Relaxed point defects in LaHf3N5 (Cmcm)

Each is one defect in a periodic cell, named by the atoms that it adds and removes. Nearby atoms may have rearranged, and its site needn't be the most stable one. Unless it was free, the lattice is the bulk crystal's, which may come from another functional.

Hf in place of one N atom (Hf31La10N49, charge +7), loosely relaxed in r2SCAN:
90
Lattice="-8.0701 -5.3581 0 8.0701 -5.3581 0 0 0 13.7055" pbc="T T T"
Hf -1.591 -5.305 0.023
Hf 1.591 -5.302 0.025
Hf 0.001 -0.007 0.019
N -1.633 -9.238 0.637
N 1.633 -9.237 0.637
N -3.21 -3.91 0.685
N 0.001 -3.896 0.67
N 3.209 -3.91 0.684
Hf 0 -7.768 1.518
Hf -1.612 -2.479 1.498
Hf 1.612 -2.479 1.499
Hf -3.262 -7.825 1.556
Hf 3.261 -7.825 1.556
N -4.845 -6.461 1.8
N -1.621 -6.459 1.833
N 1.619 -6.46 1.832
N 4.843 -6.462 1.8
N -0.001 -1.091 1.794
La 6.44 -5.124 3.349
N -0.002 -8.692 3.366
La -6.44 -5.125 3.353
La -3.211 -5.068 3.37
La 0 -5.066 3.436
La 3.211 -5.067 3.365
N -4.847 -3.306 3.408
N -1.607 -3.266 3.388
N 1.602 -3.265 3.389
N 4.841 -3.307 3.408
N -4.843 -6.47 4.979
N 4.84 -6.47 4.978
N -0.002 -1.078 4.997
N -1.552 -6.526 5.124
N 1.551 -6.527 5.128
Hf -0.001 -7.933 5.169
Hf -3.255 -7.842 5.248
Hf 3.254 -7.843 5.247
Hf -1.596 -2.441 5.235
Hf 1.595 -2.441 5.237
N -3.195 -3.918 6.08
N 0.001 -3.918 6.115
N 3.195 -3.917 6.078
N -1.636 -9.27 6.172
N 1.634 -9.27 6.175
Hf -1.75 -5.165 6.719
Hf 1.751 -5.164 6.721
Hf 0 -10.695 6.789
Hf -4.873 -5.414 6.781
Hf 4.873 -5.414 6.78
N -3.308 -6.769 7.496
N 3.307 -6.769 7.501
N -1.604 -1.38 7.54
N 1.601 -1.38 7.54
Hf -1.945 -8.256 8.107
Hf 1.944 -8.254 8.108
Hf 0 -2.813 8.29
Hf -3.122 -2.817 8.383
Hf 3.122 -2.818 8.385
N -0.001 -9.402 8.53
N -4.771 -4.209 8.615
N -1.583 -4.242 8.611
N 1.583 -4.242 8.613
N 4.767 -4.209 8.613
N -1.609 -7.339 10.09
N 1.608 -7.339 10.098
Hf -0.002 -8.423 10.228
La 3.22 -5.588 10.249
N -4.85 -7.42 10.268
N 4.855 -7.424 10.269
La -6.394 -5.716 10.325
La 6.399 -5.722 10.323
La -3.214 -5.583 10.251
N 0.003 -2.106 10.253
La 0.002 -5.244 10.365
N -0.004 -9.539 11.895
N -4.836 -4.196 11.885
N -1.605 -4.198 11.889
N 1.606 -4.198 11.889
N 4.833 -4.196 11.886
Hf -3.197 -2.87 12.201
Hf 3.201 -2.868 12.198
Hf 0.002 -2.787 12.25
Hf -1.765 -8.22 12.494
Hf 1.768 -8.215 12.491
N -3.238 -6.77 13.012
N -0.002 -6.763 13.047
N 3.237 -6.769 13.009
N -1.607 -1.383 12.976
N 1.603 -1.382 12.976
Hf -4.797 -5.361 13.698
Hf 4.796 -5.363 13.699

Hf in place of one N atom (Hf31La10N49, charge +4, atomic moments summing to 0.7 μB), loosely relaxed in r2SCAN:
90
Lattice="-8.0701 -5.3581 0 8.0701 -5.3581 0 0 0 13.7055" pbc="T T T"
Hf 0.005 -10.558 0.035
Hf -1.681 -5.292 0.108
Hf 1.692 -5.288 0.121
N -1.599 -9.218 0.633
N 1.605 -9.219 0.638
N -3.261 -3.899 0.716
N 0.001 -3.853 0.727
N 3.269 -3.903 0.72
Hf -3.238 -7.847 1.508
Hf 0 -7.79 1.51
Hf 3.24 -7.846 1.508
Hf -1.612 -2.451 1.553
Hf 1.613 -2.449 1.554
N -4.843 -6.453 1.794
N -1.616 -6.468 1.847
N 4.846 -6.452 1.794
N 0.001 -1.066 1.811
N 1.618 -6.468 1.85
N -0.004 -8.67 3.404
La -6.456 -5.1 3.404
La -3.246 -5.113 3.379
La 0 -5.091 3.421
La 3.246 -5.112 3.382
La 6.456 -5.1 3.401
N -4.848 -3.309 3.395
N -1.622 -3.303 3.404
N 1.616 -3.302 3.405
N 4.842 -3.311 3.394
N -1.604 -6.56 5.008
N 1.597 -6.564 5.015
N -4.861 -6.532 4.995
N 4.851 -6.533 4.997
N -0.005 -1.153 5.016
Hf -3.248 -7.901 5.289
Hf -0.003 -7.918 5.267
Hf 3.236 -7.907 5.288
Hf -1.598 -2.499 5.275
Hf 1.588 -2.497 5.275
N -3.241 -4 6.115
N -0.001 -4.025 6.091
N 3.24 -4.006 6.108
N -1.635 -9.346 6.184
N 1.635 -9.348 6.183
Hf -1.75 -5.316 6.642
Hf 1.733 -5.308 6.648
Hf -4.862 -5.472 6.807
Hf 4.841 -5.47 6.803
Hf -0.009 -0.055 6.858
N -3.331 -6.909 7.48
N 3.328 -6.9 7.5
N -1.591 -1.523 7.553
N 1.596 -1.522 7.551
Hf -1.794 -8.429 8.251
Hf 1.782 -8.421 8.262
Hf -0.003 -2.954 8.398
Hf -3.207 -2.863 8.356
Hf 3.195 -2.861 8.364
N -0.004 -9.575 8.626
N -1.464 -4.515 8.657
N 1.474 -4.501 8.655
N -4.772 -4.316 8.669
N 4.764 -4.319 8.666
Hf -0.027 -6.273 8.843
N -1.449 -7.284 10.085
N 1.452 -7.285 10.095
N 4.836 -7.456 10.238
N -4.828 -7.44 10.24
La -3.196 -5.614 10.247
La 3.207 -5.635 10.223
La -6.469 -5.663 10.31
La 6.473 -5.67 10.306
N 0.004 -2.189 10.328
La 0.028 -5.147 11.041
N 0 -9.507 11.837
N -4.888 -4.165 11.841
N 4.893 -4.166 11.837
N -1.683 -4.113 12.036
Hf -1.584 -8.163 12.125
Hf 1.593 -8.158 12.123
N 1.688 -4.096 12.055
Hf -3.294 -2.825 12.195
Hf 3.308 -2.823 12.187
Hf 0.004 -2.607 12.403
N -3.224 -6.723 12.99
N 0.002 -6.702 13.02
N 3.224 -6.721 12.988
N -1.607 -1.325 12.984
N 1.603 -1.317 12.987
Hf -4.864 -5.32 13.68
Hf 4.869 -5.321 13.68

Hf in place of one N atom (Hf31La10N49, charge +2, atomic moments summing to 0.8 μB), loosely relaxed in r2SCAN:
90
Lattice="-8.0701 -5.3581 0 8.0701 -5.3581 0 0 0 13.7055" pbc="T T T"
Hf 0.002 -10.571 0.033
Hf -1.685 -5.298 0.112
Hf 1.692 -5.295 0.118
N -1.601 -9.221 0.641
N 1.604 -9.222 0.644
N -3.26 -3.904 0.72
N 0.001 -3.859 0.721
N 3.264 -3.905 0.724
Hf -3.237 -7.862 1.515
Hf 3.238 -7.862 1.515
Hf 0 -7.811 1.52
Hf -1.613 -2.464 1.558
Hf 1.613 -2.462 1.559
N -4.845 -6.458 1.792
N -1.617 -6.472 1.848
N 1.618 -6.472 1.85
N 4.845 -6.457 1.793
N -0.001 -1.073 1.811
N -0.004 -8.673 3.41
La -6.457 -5.127 3.436
La -3.248 -5.132 3.393
La -0.001 -5.102 3.431
La 3.246 -5.128 3.395
La 6.455 -5.125 3.431
N -4.843 -3.309 3.399
N -1.623 -3.301 3.409
N 1.618 -3.3 3.409
N 4.838 -3.311 3.398
N -4.856 -6.5 4.986
N -1.602 -6.54 4.994
N 1.598 -6.549 5.003
N 4.851 -6.505 4.991
N -0.001 -1.122 5.011
Hf -3.257 -7.916 5.302
Hf -0.005 -7.925 5.283
Hf 3.246 -7.914 5.298
Hf -1.585 -2.52 5.299
Hf 1.582 -2.528 5.301
N -3.233 -3.966 6.12
N -0.004 -3.95 6.065
N 3.235 -3.964 6.114
N -1.633 -9.315 6.171
N 1.641 -9.321 6.17
Hf -1.739 -5.339 6.65
Hf 1.733 -5.34 6.661
Hf -4.86 -5.477 6.804
Hf 4.843 -5.471 6.805
Hf -0.01 -0.062 6.86
N -3.306 -6.892 7.481
N 3.301 -6.887 7.497
N 1.607 -1.514 7.55
N -1.599 -1.512 7.554
Hf -1.778 -8.418 8.257
Hf 1.773 -8.416 8.262
Hf -3.203 -2.854 8.339
Hf 3.193 -2.863 8.346
Hf -0.005 -2.935 8.375
N 0.001 -9.603 8.641
N -1.465 -4.502 8.669
N 1.48 -4.486 8.664
N -4.779 -4.314 8.67
N 4.775 -4.319 8.673
Hf -0.014 -6.223 8.805
N -1.457 -7.292 10.097
N 1.455 -7.289 10.104
N 4.838 -7.453 10.236
N -4.829 -7.443 10.237
La -3.192 -5.61 10.233
La 3.197 -5.621 10.222
La -6.466 -5.656 10.297
La 6.468 -5.657 10.291
N 0.002 -2.182 10.323
La 0.016 -5.176 11.031
N 0 -9.517 11.839
N -4.889 -4.172 11.84
N 4.892 -4.173 11.839
N -1.696 -4.123 12.032
N 1.698 -4.113 12.042
Hf -1.588 -8.157 12.112
Hf 1.592 -8.155 12.113
Hf -3.291 -2.82 12.182
Hf 3.3 -2.818 12.177
Hf 0.002 -2.615 12.378
N -3.219 -6.729 12.985
N 0.001 -6.712 13.02
N 3.218 -6.729 12.985
N -1.608 -1.331 12.983
N 1.606 -1.326 12.983
Hf -4.869 -5.325 13.68
Hf 4.872 -5.326 13.68

Hf in place of one N atom (Hf31La10N49, charge +6, atomic moments summing to 0.5 μB), loosely relaxed in r2SCAN:
90
Lattice="-8.0701 -5.3581 0 8.0701 -5.3581 0 0 0 13.7055" pbc="T T T"
Hf -1.588 -5.308 0.02
Hf 1.587 -5.306 0.021
Hf 0 -0.013 0.018
N -1.634 -9.243 0.641
N 1.634 -9.242 0.64
N -3.207 -3.911 0.683
N 0.001 -3.9 0.67
N 3.207 -3.912 0.683
Hf 0 -7.776 1.527
Hf -1.613 -2.478 1.501
Hf 1.613 -2.477 1.501
Hf -3.261 -7.826 1.558
Hf 3.26 -7.827 1.558
N -4.844 -6.462 1.803
N -1.621 -6.462 1.827
N 1.621 -6.463 1.827
N 4.843 -6.462 1.804
N -0.001 -1.091 1.796
N -0.002 -8.683 3.382
La -6.445 -5.113 3.365
La -3.209 -5.071 3.378
La 0 -5.057 3.415
La 3.209 -5.07 3.378
La 6.446 -5.113 3.364
N -4.846 -3.307 3.408
N -1.61 -3.259 3.391
N 1.605 -3.258 3.391
N 4.84 -3.306 3.408
N -4.843 -6.469 4.984
N 4.841 -6.47 4.984
N -0.001 -1.084 5
N -1.578 -6.497 5.059
N 1.578 -6.497 5.06
Hf 0 -7.88 5.193
Hf -3.246 -7.834 5.249
Hf 3.247 -7.834 5.248
Hf -1.602 -2.446 5.248
Hf 1.602 -2.446 5.249
N -3.196 -3.927 6.092
N 0.001 -3.917 6.115
N 3.196 -3.927 6.092
N -1.632 -9.256 6.171
N 1.63 -9.257 6.171
Hf -1.709 -5.193 6.723
Hf 1.71 -5.194 6.724
Hf 0 -10.687 6.788
Hf -4.854 -5.394 6.786
Hf 4.854 -5.394 6.786
N -3.287 -6.766 7.495
N 3.286 -6.765 7.498
N -1.608 -1.381 7.536
N 1.607 -1.381 7.534
Hf -1.912 -8.238 8.108
Hf 1.91 -8.237 8.107
Hf 0 -2.801 8.289
Hf -3.135 -2.826 8.364
Hf 3.134 -2.825 8.366
N -0.001 -9.459 8.566
N -4.78 -4.206 8.614
N -1.585 -4.229 8.618
N 1.586 -4.229 8.62
N 4.776 -4.207 8.614
N -1.623 -7.369 10.142
N 1.618 -7.365 10.143
Hf -0.002 -8.441 10.244
La -3.21 -5.586 10.249
La 3.215 -5.588 10.248
N -4.847 -7.424 10.262
N 4.851 -7.427 10.261
La -6.389 -5.715 10.305
La 6.394 -5.723 10.304
La 0.001 -5.263 10.314
N 0.003 -2.096 10.252
N -0.003 -9.546 11.906
N -4.832 -4.201 11.888
N -1.604 -4.201 11.88
N 1.604 -4.201 11.88
N 4.828 -4.2 11.889
Hf -3.194 -2.869 12.191
Hf 3.197 -2.868 12.189
Hf 0.002 -2.798 12.233
Hf -1.773 -8.216 12.488
Hf 1.775 -8.212 12.487
N -3.241 -6.769 13.013
N 3.24 -6.769 13.012
N -1.607 -1.387 12.977
N 1.603 -1.385 12.976
N -0.002 -6.768 13.054
Hf -4.797 -5.361 13.701
Hf 4.797 -5.362 13.702

Hf in place of one La atom (Hf31La9N50, charge +1), relaxed in r2SCAN:
90
Lattice="-8.0701 -5.3581 0 8.0701 -5.3581 0 0 0 13.7055" pbc="T T T"
Hf -4.848 -5.372 0.017
Hf -1.611 -5.361 0.012
Hf 1.612 -5.36 0.013
Hf 4.849 -5.372 0.016
Hf 0 -0.001 0.028
N -1.618 -9.291 0.716
N 1.621 -9.291 0.716
N -3.238 -3.945 0.715
N 0.001 -3.937 0.676
N 3.24 -3.944 0.713
Hf -3.232 -7.868 1.525
Hf 3.229 -7.866 1.523
Hf -1.598 -2.539 1.537
Hf 1.597 -2.539 1.538
Hf -0.002 -7.81 1.572
N -4.87 -6.534 1.841
N 4.872 -6.535 1.839
N -1.549 -6.411 1.916
N 1.548 -6.412 1.915
N 0.001 -1.174 1.855
N -0.002 -8.697 3.426
La -3.231 -5.152 3.428
La 3.233 -5.156 3.425
La -6.446 -5.09 3.428
Hf 0 -5.068 3.423
La 6.447 -5.091 3.425
N -1.449 -3.545 3.426
N 1.447 -3.545 3.426
N -4.834 -3.273 3.426
N 4.829 -3.275 3.427
N -1.548 -6.412 4.938
N 1.55 -6.412 4.938
N -4.871 -6.535 5.013
N 4.871 -6.535 5.013
N 0 -1.175 4.998
Hf -3.232 -7.867 5.328
Hf 3.229 -7.868 5.329
Hf -0.001 -7.81 5.281
Hf -1.598 -2.54 5.316
Hf 1.596 -2.539 5.315
N -1.618 -9.292 6.136
N 1.621 -9.291 6.137
N -3.238 -3.945 6.138
N 3.24 -3.945 6.139
N 0.001 -3.937 6.178
Hf -4.848 -5.372 6.836
Hf -1.612 -5.361 6.84
Hf 1.612 -5.36 6.84
Hf 4.849 -5.372 6.837
Hf 0 0 6.824
N -3.214 -6.787 7.501
N -0.002 -6.784 7.519
N 3.211 -6.787 7.498
N -1.613 -1.438 7.514
N 1.61 -1.437 7.515
Hf -1.61 -8.224 8.363
Hf 1.612 -8.223 8.363
Hf -3.226 -2.872 8.373
Hf 0.001 -2.859 8.368
Hf 3.227 -2.873 8.372
N 0.001 -9.597 8.653
N -4.843 -4.239 8.661
N -1.619 -4.232 8.666
N 1.618 -4.232 8.666
N 4.844 -4.239 8.66
N -4.834 -7.423 10.278
N -1.611 -7.43 10.279
N 1.617 -7.429 10.279
N 4.839 -7.422 10.279
La -6.456 -5.609 10.282
La -3.225 -5.616 10.283
La -0.001 -5.615 10.28
La 3.224 -5.614 10.28
La 6.455 -5.608 10.281
N 0.003 -2.061 10.278
N 0 -9.596 11.906
N -4.843 -4.238 11.898
N -1.618 -4.231 11.893
N 1.619 -4.232 11.893
N 4.843 -4.238 11.898
Hf -1.61 -8.223 12.195
Hf 1.612 -8.224 12.195
Hf -3.225 -2.871 12.185
Hf 0.001 -2.858 12.189
Hf 3.227 -2.871 12.186
N -0.002 -6.784 13.04
N -1.612 -1.438 13.045
N 1.61 -1.438 13.046
N -3.214 -6.787 13.059
N 3.211 -6.787 13.06
